Relaxed structures from a DFT study of these cases:
- Fe on Ga's site with added H near the interface of amorphous SiO2 on amorphous InGaZnO4 (model 2)
- Fe on Ga's site near the interface of amorphous SiO2 on amorphous InGaZnO4 (model 2)

They can include metastable forms and reference structures, such as a clean host or a free molecule. Learned potentials proposed many of the starting structures, and made any amorphous part.

A periodic cell (FeGa19HIn20O150Si35Zn20, charge +3, net moment 1 μB), relaxed in r2SCAN:
246
Lattice="11 0 0 0 11 0 0 0 26.7144" pbc="T T T"
O 4.727 3.109 0.004
In 8.248 5.647 0.001
O 1.284 6.971 0.104
In 10.968 9.137 0.139
Zn 8.947 1.188 0.237
O 6.941 1.378 0.201
O 3.588 9.149 0.159
Zn 10.683 3.457 0.581
O 7.212 3.87 0.586
O 6.646 6.838 0.737
Zn 5.824 0.061 0.932
O 6.791 9.426 0.901
Ga 2.551 10.577 1.129
O 9.687 10.619 1.068
Zn 2.777 7.695 1.217
O 9.888 7.929 1.482
Zn 2.336 2.633 1.689
Zn 0.002 6.332 1.665
O 9.521 2.426 1.815
O 3.889 6.293 1.764
O 1.522 9.166 1.833
O 4.213 0.083 1.862
O 0.952 4.178 1.957
O 9.121 5.398 2.048
O 1.599 0.908 2.154
In 8.488 9.28 2.272
Zn 10.549 0.803 2.473
In 5.698 6.687 2.609
In 7.93 3.489 2.671
O 3.363 3.361 3.102
O 1.206 6.765 3.183
In 2.778 5.345 3.275
O 7.455 7.746 3.371
O 6.603 2.099 3.478
Ga 4.54 10.263 3.523
O 6.817 5.156 3.645
Ga 1.569 8.541 3.647
O 8.951 10.893 3.607
Ga 8.544 6.177 3.655
In 0.123 3.606 3.785
O 3.493 8.754 3.758
O 6.358 10.233 3.782
Zn 4.776 2.444 3.983
Zn 1.926 0.793 4.198
O 0.212 1.642 4.322
O 9.236 4.04 4.422
O 4.434 6.275 4.449
O 3.833 0.653 4.523
Ga 7.305 0.718 4.497
O 0.854 9.973 4.638
O 1.563 4.636 5.145
Zn 6.877 8.755 5.124
Zn 10.094 0.072 5.182
O 9.455 6.757 5.161
Ga 5.799 5.237 5.356
Ga 3.755 7.743 5.521
O 4.677 3.679 5.647
O 1.827 7.787 5.636
O 8.665 1.308 5.712
O 6.651 6.893 5.988
O 4.998 9.089 6.019
O 6.185 0.985 6.235
Ga 2.843 3.631 6.155
In 0.371 6.308 6.205
O 8.301 9.62 6.171
O 2.509 1.808 6.459
In 9.133 3.248 6.458
O 7.216 4.47 6.463
Ga 1.117 9.461 6.505
In 4.273 0.135 6.567
Ga 8.288 6.133 6.589
O 0.006 10.972 6.912
Zn 6.162 2.794 7.098
O 4.062 6.651 7.078
O 9.81 5.197 7.234
Zn 7.823 0.355 7.365
O 2.665 9.973 7.361
Ga 0.962 1.428 7.479
Zn 5.683 7.706 7.522
O 10.897 8.331 7.49
O 10.874 2.88 7.586
Ga 9.089 8.84 7.618
O 2.658 4.118 7.915
O 7.929 2.298 8.068
O 8.236 7.243 8.145
O 1.175 6.166 8.284
H 6.77 4.982 8.389
Ga 3.061 5.915 8.411
O 5.184 3.48 8.597
O 4.437 0.709 8.698
Zn 0.183 4.467 8.711
Zn 3.336 2.466 8.761
O 8.385 10.051 8.853
O 5.459 8.767 9.037
O 1.654 1.41 9.207
In 3.599 9.723 9.237
O 6.866 5.248 9.32
Ga 0.682 7.829 9.282
O 2.637 7.821 9.643
Ga 8.644 6.149 9.688
Ga 8.397 2.8 9.774
O 4.102 5.627 9.941
O 9.374 4.41 10.11
O 0.448 9.596 10.082
Fe 5.446 4.226 10.152
O 10.257 7.085 10.173
Zn 9.741 10.591 10.183
O 9.701 1.567 10.3
In 7.012 8.954 10.348
Ga 0.49 1.996 10.494
In 5.068 1.208 10.706
O 6.745 2.759 10.697
O 3.987 3.03 10.708
O 0.974 3.819 10.722
O 7.827 7.096 11.088
Ga 3.684 7.084 11.176
O 3.6 10.609 11.206
O 6.341 10.74 11.225
Ga 2.663 4.03 11.542
O 8.717 9.658 11.639
In 1.563 10.132 11.744
Zn 10.452 4.669 11.85
O 5.675 4.802 11.865
O 5.261 7.93 11.933
O 0.879 1.112 12.05
In 9.661 7.878 12.199
O 2.863 5.735 12.264
O 2.64 8.271 12.327
Zn 6.837 3.417 12.674
In 6.671 6.436 12.74
O 10.752 6.26 12.815
In 7.508 10.962 12.85
In 4.22 9.485 13.073
Zn 1.421 6.997 13.224
O 2.628 3.348 13.255
O 0.259 9.08 13.279
O 6.11 1.822 13.376
O 8.07 4.734 13.413
O 10.331 3.499 13.554
O 9.004 0.804 13.84
In 0.931 2.136 13.827
O 8.141 7.585 13.792
O 2.398 10.497 13.838
In 3.463 4.995 14.218
O 5.688 10.511 14.151
O 5.27 6.165 14.373
Si 9.158 4.139 14.515
Si 1.074 9.829 14.489
Si 5.584 1.065 14.734
O 0.145 0.054 15.035
O 2.175 6.43 15.073
Si 9.51 0.038 15.156
O 4.104 1.51 15.189
O 8.805 9.591 15.226
Si 8.134 8.13 15.321
O 8.277 3.07 15.357
O 3.998 8.226 15.446
O 1.627 2.55 15.644
O 9.791 5.088 15.682
Si 5.268 7.199 15.651
O 6.562 8.121 15.747
O 1.393 8.842 15.712
O 6.581 1.244 15.992
Si 2.511 7.725 16.012
Si 3.125 2.409 16.12
O 3.872 3.957 16.126
O 9.157 0.838 16.496
Si 7.979 1.938 16.468
O 8.904 7.331 16.468
O 5.007 6.234 16.913
Si 9.367 5.893 17.04
Si 4.606 4.749 17.414
O 3.098 1.916 17.632
O 2.624 7.542 17.587
O 5.89 3.92 17.836
O 8.161 5.159 17.832
O 7.98 2.513 17.962
O 10.525 6.164 18.13
O 0.707 0.771 18.418
Si 7.376 3.908 18.488
O 3.591 4.824 18.635
Si 1.981 1.754 18.79
Si 2.589 7.917 19.17
O 1.374 3.17 19.265
O 9.842 9.768 19.289
O 2.992 9.453 19.44
Si 10.835 0.04 19.592
Si 10.847 6.541 19.688
O 1.128 7.517 19.699
O 2.88 1.074 19.953
O 3.644 7.032 19.995
O 7.362 3.909 20.094
Si 3.769 5.439 20.142
O 9.914 1.121 20.399
O 9.702 7.413 20.448
O 0.107 5.144 20.484
Si 2.558 10.595 20.514
Si 9.294 8.97 20.639
O 0.961 10.492 20.636
Si 1.234 3.987 20.657
O 5.223 5.201 20.725
O 2.628 4.735 21.03
O 7.709 9.007 21.027
Si 6.494 4.46 21.351
Si 9.391 0.568 21.84
O 0.961 2.885 21.814
O 9.83 9.957 21.879
O 7.771 0.5 21.973
O 3.211 10.479 21.959
O 7.365 5.516 22.182
O 5.93 3.265 22.288
Si 7.25 9.969 22.278
O 5.66 9.825 22.365
O 10.03 1.508 22.988
Si 4.408 10.597 23.006
Si 0.447 2.267 23.2
O 4.895 1.089 23.375
O 9.595 4.937 23.428
O 8.875 7.361 23.421
Si 8.247 5.857 23.481
Si 5.334 2.612 23.617
O 7.836 9.669 23.782
O 1.373 1.209 24.048
O 3.967 3.33 24.202
O 0.469 3.47 24.284
O 0.897 6.014 24.403
Si 8.881 8.617 24.436
O 3.866 9.903 24.362
Si 10.747 4.877 24.527
O 6.452 2.773 24.802
O 7.455 5.584 24.841
O 10.299 9.167 24.926
O 3.13 7.367 24.971
Si 4.002 8.679 25.379
Si 2.03 6.309 25.513
O 5.574 8.29 25.45
Si 1.172 1.248 25.661
Si 3.461 3.468 25.72
O 8.181 8.071 25.848
O 2.766 4.904 25.96
O 10.172 4.903 26.085
O 10.743 1.792 26.212
O 2.351 2.332 26.282
O 1.489 10.793 26.308
Si 6.331 2.833 26.413
Si 6.728 8.191 26.547

A periodic cell (FeGa19HIn20O150Si35Zn20, charge +2), relaxed in r2SCAN:
246
Lattice="11 0 0 0 11 0 0 0 26.7144" pbc="T T T"
In 8.269 5.667 0.02
O 1.31 6.959 0.087
O 3.586 9.136 0.141
In 10.984 9.122 0.098
Zn 8.96 1.156 0.225
O 6.953 1.371 0.194
Zn 10.676 3.436 0.578
O 7.223 3.873 0.563
O 6.65 6.855 0.714
O 6.808 9.438 0.895
Zn 5.859 0.085 1.023
O 9.723 10.59 1.012
Ga 2.551 10.566 1.113
Zn 2.787 7.686 1.218
O 9.885 7.883 1.398
Zn 0.011 6.311 1.649
Zn 2.326 2.621 1.698
O 9.508 2.404 1.797
O 3.908 6.29 1.759
O 1.522 9.152 1.812
O 4.203 0.064 1.868
O 0.947 4.17 1.941
O 9.117 5.388 2.043
O 1.577 0.895 2.113
In 8.528 9.256 2.244
Zn 10.5 0.764 2.483
In 5.717 6.699 2.599
In 7.924 3.476 2.654
O 3.375 3.365 3.082
O 1.214 6.752 3.162
In 2.798 5.344 3.278
O 6.58 2.076 3.416
O 7.482 7.723 3.363
Ga 4.516 10.263 3.548
O 6.804 5.145 3.619
Ga 1.565 8.53 3.633
O 8.92 10.841 3.573
Ga 8.555 6.12 3.693
O 3.485 8.737 3.741
In 0.139 3.606 3.785
O 6.329 10.242 3.774
Zn 4.772 2.436 4.004
Zn 1.893 0.735 4.135
O 0.217 1.645 4.306
Ga 7.333 0.718 4.45
O 9.252 4.091 4.389
O 4.433 6.284 4.445
O 3.786 0.663 4.518
O 0.889 9.964 4.616
Zn 6.896 8.757 5.077
Zn 10.071 0.115 5.186
O 1.562 4.634 5.155
O 9.424 6.754 5.209
Ga 5.799 5.237 5.335
Ga 3.729 7.75 5.505
O 4.661 3.699 5.638
O 1.8 7.771 5.633
O 8.62 1.376 5.664
O 6.637 6.894 5.989
O 4.978 9.11 5.982
O 6.131 1.034 6.244
Ga 2.845 3.647 6.179
In 0.334 6.311 6.22
O 8.247 9.639 6.193
In 9.126 3.239 6.448
O 7.232 4.444 6.366
Ga 1.106 9.467 6.49
In 4.25 0.175 6.57
O 2.552 1.829 6.56
Ga 8.235 6.098 6.644
O 0.014 10.962 6.925
Zn 6.198 2.86 7.117
O 4.041 6.706 7.085
Zn 7.793 0.396 7.307
O 9.78 5.186 7.274
Zn 5.658 7.815 7.439
O 2.667 9.954 7.355
Ga 0.954 1.413 7.494
O 10.874 8.326 7.49
O 10.898 2.893 7.563
Ga 9.066 8.846 7.608
O 2.722 4.156 7.935
O 7.945 2.301 8.09
O 8.214 7.25 8.178
O 1.155 6.158 8.292
Ga 3.052 5.959 8.417
O 4.429 0.672 8.725
O 5.203 3.417 8.669
Zn 0.147 4.466 8.714
Zn 3.309 2.449 8.764
O 8.38 10.062 8.855
H 6.269 6.048 9.119
O 5.456 8.711 9.064
O 1.624 1.401 9.235
In 3.6 9.704 9.227
Ga 0.658 7.821 9.274
O 6.818 5.315 9.426
O 2.626 7.801 9.64
Ga 8.631 6.152 9.718
Ga 8.37 2.786 9.791
O 4.171 5.671 9.914
O 9.321 4.41 10.141
O 0.441 9.582 10.085
Fe 5.407 4.232 10.174
O 10.261 7.063 10.2
Zn 9.75 10.598 10.16
O 9.681 1.566 10.339
In 7.043 9 10.323
Ga 0.468 1.992 10.518
In 5.054 1.216 10.695
O 6.735 2.758 10.742
O 3.936 3.015 10.713
O 0.931 3.816 10.748
O 7.84 7.153 11.114
Ga 3.675 7.079 11.173
O 3.587 10.589 11.207
O 6.302 10.729 11.258
Ga 2.626 3.982 11.561
O 8.729 9.692 11.642
In 1.558 10.128 11.74
Zn 10.419 4.679 11.865
O 5.239 7.905 11.949
O 5.61 4.77 11.957
O 0.884 1.111 12.072
O 2.843 5.711 12.226
In 9.661 7.899 12.213
O 2.624 8.254 12.333
Zn 6.829 3.414 12.69
In 6.673 6.424 12.72
O 10.728 6.263 12.848
In 7.515 10.985 12.846
In 4.227 9.485 13.047
Zn 1.424 6.954 13.21
O 2.626 3.345 13.289
O 0.246 9.104 13.27
O 6.148 1.806 13.417
O 8.079 4.723 13.429
O 10.331 3.48 13.57
O 8.127 7.59 13.806
O 2.409 10.482 13.846
O 9.017 0.782 13.868
In 0.931 2.126 13.851
In 3.549 4.995 14.158
O 5.689 10.492 14.164
O 5.309 6.182 14.397
Si 9.159 4.119 14.527
Si 1.081 9.815 14.485
Si 5.598 1.038 14.755
O 2.224 6.398 15.046
O 0.164 0.036 15.064
Si 9.528 0.018 15.18
O 4.121 1.504 15.197
Si 8.138 8.121 15.336
O 8.837 9.569 15.268
O 8.273 3.054 15.376
O 4.008 8.226 15.467
O 1.633 2.519 15.671
O 9.804 5.056 15.699
Si 5.285 7.212 15.673
O 1.389 8.795 15.686
O 6.574 8.138 15.791
O 6.591 1.208 16.023
Si 2.521 7.694 15.991
Si 3.143 2.414 16.116
O 3.891 3.96 16.11
O 9.175 0.827 16.516
Si 7.986 1.915 16.482
O 8.903 7.3 16.473
O 5.024 6.236 16.93
Si 9.381 5.872 17.047
Si 4.621 4.743 17.402
O 3.134 1.936 17.636
O 2.606 7.509 17.572
O 5.907 3.915 17.822
O 8.189 5.138 17.859
O 7.985 2.492 17.978
O 10.547 6.157 18.125
O 0.732 0.773 18.398
Si 7.384 3.89 18.494
O 3.61 4.806 18.63
Si 2.003 1.757 18.778
Si 2.596 7.903 19.148
O 1.388 3.169 19.259
O 9.859 9.769 19.261
O 2.999 9.443 19.403
Si 10.854 0.04 19.567
Si 10.86 6.536 19.683
O 1.145 7.507 19.706
O 2.897 1.066 19.939
O 3.663 7.027 19.968
O 7.357 3.889 20.099
Si 3.782 5.434 20.13
O 9.935 1.123 20.371
O 9.712 7.416 20.428
O 0.112 5.137 20.48
Si 2.573 10.582 20.487
Si 9.307 8.975 20.613
O 0.976 10.483 20.609
Si 1.244 3.985 20.65
O 5.231 5.2 20.729
O 2.634 4.742 21.018
O 7.721 9.015 20.996
Si 6.493 4.444 21.356
Si 9.404 0.572 21.811
O 0.977 2.878 21.802
O 9.844 9.963 21.847
O 7.783 0.506 21.931
O 3.231 10.452 21.926
O 7.367 5.489 22.192
O 5.919 3.245 22.277
O 5.678 9.819 22.347
Si 7.266 9.974 22.253
O 10.038 1.511 22.962
Si 4.416 10.577 22.988
Si 0.457 2.264 23.19
O 4.896 1.071 23.358
O 9.613 4.952 23.421
O 8.849 7.367 23.388
Si 8.253 5.855 23.485
Si 5.335 2.593 23.614
O 7.867 9.691 23.749
O 1.381 1.206 24.031
O 3.971 3.31 24.195
O 0.476 3.47 24.265
O 3.859 9.88 24.331
O 0.92 6.004 24.391
Si 8.892 8.62 24.409
Si 10.76 4.878 24.526
O 6.46 2.755 24.788
O 7.481 5.583 24.852
O 3.159 7.346 24.95
O 10.328 9.133 24.876
O 5.588 8.311 25.43
Si 4.01 8.67 25.366
Si 2.054 6.298 25.503
Si 1.181 1.24 25.649
Si 3.472 3.452 25.718
O 8.183 8.098 25.818
O 2.786 4.892 25.948
O 10.187 4.898 26.079
O 10.752 1.788 26.185
O 2.36 2.321 26.269
O 1.509 10.78 26.274
Si 6.347 2.824 26.404
Si 6.738 8.214 26.534
O 4.742 3.095 26.706

A periodic cell (FeGa19HIn20O150Si35Zn20, charge +1, net moment 1 μB), relaxed in r2SCAN:
246
Lattice="11 0 0 0 11 0 0 0 26.7144" pbc="T T T"
In 8.257 5.671 0.038
O 1.294 6.954 0.075
O 3.543 9.121 0.121
In 10.965 9.105 0.097
Zn 8.941 1.135 0.227
O 6.938 1.366 0.176
Zn 10.647 3.417 0.582
O 7.2 3.872 0.557
O 6.634 6.86 0.713
O 6.794 9.442 0.893
O 9.707 10.571 1.016
Zn 5.863 0.101 1.06
Ga 2.523 10.558 1.11
Zn 2.76 7.677 1.227
O 9.842 7.852 1.366
Zn 10.984 6.291 1.639
Zn 2.291 2.609 1.714
O 4.182 0.041 1.848
O 9.472 2.384 1.785
O 3.893 6.283 1.751
O 1.488 9.144 1.803
O 0.91 4.152 1.94
O 9.092 5.369 2.048
O 1.558 0.882 2.115
In 8.506 9.237 2.252
Zn 10.473 0.751 2.494
In 5.697 6.684 2.605
In 7.894 3.454 2.654
O 3.373 3.369 3.056
O 1.204 6.746 3.118
In 2.782 5.339 3.281
O 6.546 2.044 3.382
O 7.463 7.699 3.365
Ga 4.491 10.239 3.528
O 6.773 5.12 3.622
Ga 1.529 8.519 3.634
O 8.885 10.824 3.574
Ga 8.526 6.086 3.71
O 3.447 8.727 3.732
O 6.304 10.221 3.746
In 0.104 3.609 3.797
Zn 4.75 2.431 4.006
Zn 1.863 0.741 4.167
O 0.175 1.638 4.279
O 9.208 4.081 4.388
O 4.41 6.279 4.441
O 3.77 0.649 4.484
Ga 7.283 0.708 4.47
O 0.841 9.96 4.6
O 1.532 4.634 5.131
Zn 6.867 8.742 5.077
Zn 10.035 0.104 5.187
O 9.394 6.739 5.214
Ga 5.764 5.212 5.344
Ga 3.689 7.745 5.508
O 4.621 3.689 5.625
O 1.749 7.751 5.595
O 8.601 1.372 5.656
O 6.613 6.865 5.985
O 4.97 9.082 5.959
O 6.126 1.019 6.193
Ga 2.806 3.636 6.169
In 0.297 6.301 6.238
O 8.217 9.622 6.195
O 7.184 4.414 6.395
In 4.229 0.147 6.521
O 2.486 1.813 6.465
In 9.092 3.221 6.469
Ga 1.051 9.459 6.476
Ga 8.2 6.073 6.659
O 10.986 10.969 6.922
O 3.993 6.702 7.074
Zn 6.164 2.831 7.18
Zn 7.776 0.386 7.31
O 9.743 5.167 7.268
O 2.639 9.896 7.28
Zn 5.635 7.773 7.44
Ga 0.94 1.419 7.477
O 10.886 2.899 7.548
O 10.825 8.322 7.478
Ga 9.01 8.827 7.629
O 2.675 4.169 7.906
O 7.964 2.271 8.121
O 8.179 7.219 8.191
O 1.108 6.157 8.29
Ga 3.017 5.96 8.428
O 4.424 0.518 8.598
Zn 0.117 4.461 8.728
Zn 3.28 2.53 8.804
O 5.213 3.066 8.8
O 8.32 10.048 8.863
O 5.433 8.636 9.073
O 1.644 1.439 9.205
In 3.572 9.66 9.172
H 6.222 6.029 9.26
Ga 0.627 7.834 9.268
O 6.793 5.288 9.513
O 2.576 7.802 9.608
Ga 8.615 6.154 9.75
Ga 8.398 2.791 9.819
O 4.14 5.678 9.905
O 9.348 4.423 10.137
O 0.411 9.604 10.06
Zn 9.711 10.59 10.146
O 10.231 7.099 10.206
O 9.711 1.556 10.33
Fe 5.395 4.201 10.303
In 5.191 1.302 10.383
In 6.965 8.973 10.39
Ga 0.491 1.994 10.519
O 3.912 3.004 10.804
O 0.92 3.824 10.757
O 6.848 2.754 10.871
Ga 3.676 7.093 11.14
O 3.553 10.629 11.085
O 7.85 7.136 11.164
O 6.203 10.753 11.272
Ga 2.6 3.996 11.591
O 8.671 9.71 11.636
In 1.571 10.149 11.695
Zn 10.438 4.707 11.898
O 5.283 7.937 11.89
O 0.915 1.137 12.074
O 5.487 4.797 12.249
O 2.806 5.75 12.187
In 9.668 7.941 12.237
O 2.677 8.294 12.304
In 7.502 0.092 12.799
Zn 6.834 3.457 12.768
In 6.696 6.46 12.786
O 10.756 6.308 12.855
In 4.293 9.619 12.867
Zn 1.482 6.96 13.216
O 0.276 9.154 13.232
O 2.64 3.417 13.334
O 6.253 1.827 13.516
O 8.126 4.762 13.476
O 10.351 3.471 13.582
O 2.463 10.517 13.799
O 9.048 0.722 13.874
In 0.993 2.148 13.861
O 8.146 7.662 13.851
In 3.783 5.047 14.009
O 5.705 10.5 14.152
Si 1.146 9.841 14.444
O 5.403 6.344 14.48
Si 9.191 4.107 14.553
Si 5.644 1.024 14.796
O 0.239 0.063 15.049
O 2.389 6.432 14.982
Si 9.604 0.01 15.19
O 4.177 1.532 15.225
O 8.28 3.047 15.392
Si 8.197 8.149 15.396
O 9.002 9.537 15.387
O 4.071 8.318 15.635
O 1.438 8.792 15.627
O 1.675 2.526 15.693
O 9.866 5.002 15.744
Si 5.353 7.326 15.783
O 6.655 8.243 15.912
Si 2.579 7.707 15.976
O 6.64 1.142 16.073
Si 3.198 2.479 16.104
O 3.965 4.014 16.072
O 9.255 0.853 16.512
Si 8.025 1.892 16.493
O 8.925 7.238 16.489
O 5.112 6.283 17
Si 9.43 5.833 17.074
Si 4.676 4.775 17.382
O 3.185 2.019 17.639
O 2.535 7.471 17.562
O 5.949 3.921 17.814
O 8.257 5.099 17.914
O 8.009 2.46 17.996
O 10.597 6.148 18.147
O 0.768 0.797 18.374
Si 7.412 3.861 18.506
O 3.647 4.804 18.605
Si 2.041 1.787 18.752
Si 2.595 7.897 19.123
O 9.888 9.785 19.237
O 1.4 3.178 19.265
O 2.999 9.443 19.363
Si 10.88 0.062 19.534
Si 10.884 6.539 19.701
O 1.167 7.512 19.753
O 2.929 1.069 19.906
O 3.687 7.036 19.931
O 7.358 3.849 20.115
Si 3.807 5.444 20.096
O 9.952 1.139 20.34
O 9.725 7.43 20.421
Si 2.592 10.587 20.448
O 0.128 5.144 20.511
Si 9.328 8.992 20.587
O 0.995 10.508 20.586
Si 1.27 3.996 20.653
O 5.252 5.216 20.712
O 2.662 4.758 20.997
O 7.74 9.034 20.967
Si 6.486 4.428 21.353
Si 9.418 0.588 21.778
O 1.017 2.891 21.811
O 9.861 9.981 21.822
O 7.796 0.519 21.903
O 3.251 10.445 21.888
O 7.358 5.463 22.205
Si 7.282 9.987 22.227
O 5.878 3.241 22.269
O 5.694 9.826 22.329
O 10.045 1.528 22.93
Si 4.419 10.565 22.968
Si 0.466 2.269 23.183
O 4.886 1.058 23.359
O 9.602 4.946 23.428
O 8.826 7.361 23.382
Si 8.241 5.846 23.493
Si 5.31 2.586 23.61
O 7.882 9.704 23.722
O 1.371 1.2 24.028
O 3.942 3.293 24.193
O 0.467 3.466 24.267
O 3.846 9.854 24.297
O 0.906 5.996 24.386
Si 8.88 8.618 24.4
Si 10.748 4.87 24.532
O 6.44 2.76 24.777
O 7.476 5.583 24.865
O 3.15 7.328 24.932
O 10.32 9.114 24.868
O 5.568 8.313 25.431
Si 3.988 8.66 25.355
Si 2.042 6.29 25.497
Si 1.16 1.233 25.646
Si 3.449 3.439 25.719
O 8.156 8.114 25.802
O 2.77 4.883 25.944
O 10.175 4.89 26.084
O 10.726 1.778 26.172
O 2.335 2.314 26.268
O 1.486 10.774 26.266
Si 6.331 2.821 26.395
Si 6.719 8.22 26.534
O 4.725 3.083 26.697

A periodic cell (FeGa19HIn20O150Si35Zn20, charge +2, net moment 4 μB), relaxed in r2SCAN:
246
Lattice="11 0 0 0 11 0 0 0 26.7144" pbc="T T T"
In 8.257 5.674 0.026
O 1.298 6.963 0.095
O 3.575 9.137 0.149
In 10.969 9.127 0.11
Zn 8.952 1.164 0.235
O 6.948 1.381 0.189
Zn 10.662 3.445 0.588
O 7.21 3.882 0.572
O 6.636 6.855 0.731
O 6.794 9.441 0.896
Zn 5.845 0.089 0.99
O 9.709 10.596 1.024
Ga 2.538 10.575 1.114
Zn 2.777 7.69 1.225
O 9.869 7.887 1.411
Zn 2.305 2.631 1.703
Zn 0.002 6.32 1.659
O 4.196 0.079 1.847
O 9.497 2.415 1.812
O 3.895 6.292 1.767
O 1.511 9.159 1.814
O 0.926 4.185 1.954
O 1.569 0.902 2.119
O 9.1 5.389 2.051
In 8.509 9.264 2.255
Zn 10.493 0.769 2.49
In 5.701 6.698 2.618
In 7.907 3.486 2.664
O 3.361 3.375 3.079
O 1.203 6.767 3.171
In 2.778 5.351 3.283
O 6.566 2.082 3.415
O 7.464 7.731 3.37
Ga 4.511 10.27 3.519
Ga 1.563 8.545 3.637
O 8.905 10.848 3.58
O 6.793 5.149 3.659
Ga 8.537 6.139 3.687
O 3.485 8.745 3.738
In 0.103 3.617 3.793
O 6.319 10.24 3.774
Zn 4.758 2.446 3.988
Zn 1.885 0.758 4.153
O 0.198 1.653 4.3
Ga 7.32 0.723 4.448
O 9.219 4.105 4.415
O 3.788 0.667 4.494
O 4.421 6.289 4.452
O 0.88 9.977 4.614
O 1.547 4.644 5.145
Zn 6.87 8.779 5.103
Zn 10.05 0.132 5.191
O 9.438 6.782 5.183
Ga 5.774 5.255 5.374
Ga 3.729 7.758 5.514
O 4.65 3.697 5.641
O 1.802 7.787 5.64
O 8.602 1.401 5.661
O 6.638 6.916 5.989
O 4.97 9.101 6.01
O 6.13 1.005 6.213
Ga 2.822 3.644 6.17
In 0.338 6.323 6.211
O 8.246 9.653 6.205
In 4.243 0.159 6.536
O 2.525 1.822 6.498
In 9.107 3.254 6.471
O 7.184 4.493 6.495
Ga 1.082 9.483 6.483
Ga 8.264 6.157 6.609
O 10.99 10.977 6.924
Zn 6.16 2.784 7.078
O 4.048 6.67 7.071
Zn 7.799 0.397 7.316
O 9.775 5.204 7.26
O 2.642 9.991 7.335
Ga 0.952 1.419 7.477
O 10.891 2.897 7.549
Zn 5.66 7.762 7.498
O 10.859 8.351 7.492
Ga 9.049 8.869 7.639
O 2.632 4.145 7.925
O 7.934 2.304 8.096
O 8.216 7.253 8.174
O 1.139 6.188 8.277
H 6.905 4.857 8.357
Ga 3.017 5.953 8.387
O 5.175 3.473 8.589
O 4.463 0.713 8.675
Zn 0.211 4.451 8.693
Zn 3.318 2.468 8.757
O 8.327 10.062 8.885
O 5.431 8.768 9.052
O 1.667 1.402 9.199
In 3.57 9.746 9.197
O 6.966 5.117 9.3
Ga 0.66 7.86 9.267
O 2.591 7.869 9.629
Ga 8.688 6.132 9.687
Ga 8.443 2.751 9.797
O 4.065 5.704 9.909
Fe 5.426 4.307 10.094
O 9.413 4.388 10.135
O 0.406 9.598 10.113
O 10.264 7.092 10.182
Zn 9.716 10.591 10.173
O 9.774 1.542 10.273
In 6.981 8.922 10.377
Ga 0.538 1.989 10.506
In 5.146 1.199 10.624
O 3.998 3.006 10.713
O 1.012 3.812 10.745
O 6.923 2.468 10.843
O 7.839 7.065 11.086
O 3.535 10.666 11.13
Ga 3.664 7.108 11.163
O 6.116 10.572 11.429
Ga 2.691 4 11.576
O 8.669 9.677 11.647
In 1.559 10.136 11.743
O 5.749 4.776 11.816
Zn 10.491 4.679 11.855
O 5.281 7.886 11.905
O 0.896 1.121 12.074
In 9.665 7.896 12.189
O 2.889 5.729 12.263
O 2.69 8.303 12.322
Zn 6.886 3.369 12.645
In 7.491 0.038 12.841
O 10.778 6.282 12.807
In 6.689 6.417 12.751
In 4.327 9.595 12.898
Zn 1.442 7.042 13.216
O 2.65 3.353 13.3
O 0.298 9.067 13.301
O 8.063 4.716 13.444
O 6.143 1.824 13.468
O 10.344 3.502 13.566
O 9.029 0.791 13.84
In 0.944 2.135 13.847
O 8.167 7.567 13.795
O 2.439 10.512 13.814
In 3.461 5.025 14.234
O 5.69 10.499 14.22
O 5.282 6.168 14.386
Si 9.163 4.122 14.528
Si 1.131 9.847 14.488
Si 5.598 1.044 14.799
O 0.177 0.062 15.025
O 2.177 6.463 15.073
Si 9.54 0.024 15.151
O 4.118 1.507 15.239
O 8.852 9.572 15.232
Si 8.166 8.118 15.321
O 8.3 3.041 15.376
O 4.032 8.217 15.525
O 1.631 2.552 15.671
O 9.799 5.067 15.7
Si 5.296 7.196 15.672
O 1.446 8.886 15.735
O 6.601 8.105 15.762
Si 2.536 7.74 16.03
O 6.595 1.224 16.064
Si 3.133 2.42 16.138
O 3.878 3.968 16.139
O 9.184 0.814 16.5
Si 8.005 1.915 16.491
O 8.937 7.322 16.473
O 5.063 6.216 16.934
Si 9.378 5.881 17.05
Si 4.634 4.739 17.424
O 2.6 7.51 17.606
O 3.107 1.939 17.656
O 5.905 3.885 17.844
O 8.164 5.158 17.843
O 8.027 2.509 17.982
O 10.533 6.147 18.147
O 0.708 0.779 18.417
Si 7.393 3.895 18.495
O 3.615 4.82 18.645
Si 1.978 1.764 18.797
Si 2.582 7.909 19.179
O 1.368 3.179 19.271
O 9.839 9.772 19.278
O 2.986 9.449 19.435
Si 10.833 0.043 19.584
Si 10.845 6.54 19.7
O 1.123 7.519 19.726
O 2.871 1.075 19.961
O 3.641 7.031 20.008
O 7.367 3.903 20.102
Si 3.776 5.438 20.149
O 9.912 1.125 20.389
O 9.691 7.417 20.442
O 0.106 5.148 20.506
Si 2.551 10.592 20.51
Si 9.287 8.975 20.628
O 0.955 10.488 20.628
Si 1.234 3.99 20.666
O 5.229 5.206 20.737
O 2.632 4.733 21.033
O 7.702 9.016 21.011
Si 6.493 4.448 21.358
Si 9.384 0.573 21.829
O 0.96 2.881 21.813
O 9.823 9.963 21.866
O 7.764 0.506 21.952
O 3.207 10.469 21.952
O 7.361 5.495 22.199
O 5.918 3.247 22.277
Si 7.246 9.974 22.267
O 5.656 9.823 22.354
O 10.021 1.513 22.978
Si 4.402 10.588 23.002
Si 0.441 2.267 23.2
O 4.891 1.079 23.37
O 9.601 4.952 23.43
O 8.843 7.368 23.401
Si 8.244 5.857 23.493
Si 5.33 2.603 23.616
O 7.84 9.685 23.765
O 1.366 1.209 24.039
O 3.964 3.32 24.196
O 0.464 3.473 24.276
O 3.854 9.892 24.35
O 0.906 6.008 24.398
Si 8.876 8.621 24.422
Si 10.748 4.881 24.534
O 6.454 2.77 24.79
O 7.468 5.585 24.859
O 10.307 9.144 24.89
O 3.142 7.354 24.953
O 5.574 8.303 25.439
Si 3.998 8.672 25.374
Si 2.042 6.303 25.509
Si 1.17 1.247 25.656
Si 3.463 3.458 25.72
O 8.168 8.09 25.83
O 2.777 4.898 25.952
O 10.175 4.904 26.088
O 10.742 1.796 26.198
O 2.35 2.328 26.272
O 1.496 10.786 26.278
Si 6.339 2.835 26.405
Si 6.723 8.21 26.545
O 4.734 3.1 26.707
